Relaxed crystal structures

URe2 (Cmcm), relaxed in PBE:
{"group": "Cmcm", "cell": {"a": 5.84, "b": 8.998, "c": 8.281}, "sites": [["U", "8f", 0, 0.3377, 0.0857], ["Re", "4a", 0, 0, 0], ["Re", "4c", 0, 0.8252, 0.25], ["Re", "8g", 0.2538, 0.0871, 0.25]]}

UIr3 (Pm-3m), relaxed in PBE:
{"group": "Pm-3m", "cell": {"a": 4.047}, "sites": [["U", "1a", 0, 0, 0], ["Ir", "3c", 0, 0.5, 0.5]]}

UGe3 (Pm-3m), relaxed in PBE:
{"group": "Pm-3m", "cell": {"a": 4.203}, "sites": [["U", "1a", 0, 0, 0], ["Ge", "3c", 0, 0.5, 0.5]]}

URhSb (F-43m), relaxed in PBE:
{"group": "F-43m", "cell": {"a": 6.559}, "sites": [["U", "4a", 0, 0, 0], ["Sb", "4b", 0.5, 0.5, 0.5], ["Rh", "4c", 0.25, 0.25, 0.25]]}

UTc2Sn (Fm-3m), relaxed in PBE:
{"group": "Fm-3m", "cell": {"a": 6.651}, "sites": [["U", "4a", 0, 0, 0], ["Sn", "4b", 0.5, 0.5, 0.5], ["Tc", "8c", 0.25, 0.25, 0.25]]}

LiUIr2 (Fm-3m), relaxed in PBE:
{"group": "Fm-3m", "cell": {"a": 6.481}, "sites": [["U", "4a", 0, 0, 0], ["Li", "4b", 0.5, 0.5, 0.5], ["Ir", "8c", 0.25, 0.25, 0.25]]}

BaUN3 (Pm-3m), relaxed in PBE:
{"group": "Pm-3m", "cell": {"a": 4.34}, "sites": [["U", "1a", 0, 0, 0], ["Ba", "1b", 0.5, 0.5, 0.5], ["N", "3d", 0.5, 0, 0]]}

UAl4 (Imma), relaxed in PBE:
{"group": "Imma", "cell": {"a": 4.384, "b": 6.208, "c": 13.816}, "sites": [["U", "4e", 0, 0.25, 0.1113], ["Al", "4e", 0, 0.25, 0.889], ["Al", "4b", 0, 0, 0.5], ["Al", "8h", 0, 0.9756, 0.3013]]}

UHfTc2 (Fm-3m), relaxed in PBE:
{"group": "Fm-3m", "cell": {"a": 6.647}, "sites": [["U", "4a", 0, 0, 0], ["Hf", "4b", 0.5, 0.5, 0.5], ["Tc", "8c", 0.25, 0.25, 0.25]]}

RaUN3 (Pm-3m), relaxed in PBE:
{"group": "Pm-3m", "cell": {"a": 4.38}, "sites": [["U", "1a", 0, 0, 0], ["Ra", "1b", 0.5, 0.5, 0.5], ["N", "3d", 0.5, 0, 0]]}

U3Pt3Sn4 (I-43d), relaxed in PBE:
{"group": "I-43d", "cell": {"a": 9.743}, "sites": [["U", "12a", 0.375, 0, 0.25], ["Pt", "12b", 0.875, 0, 0.25], ["Sn", "16c", 0.0894, 0.0894, 0.0894]]}
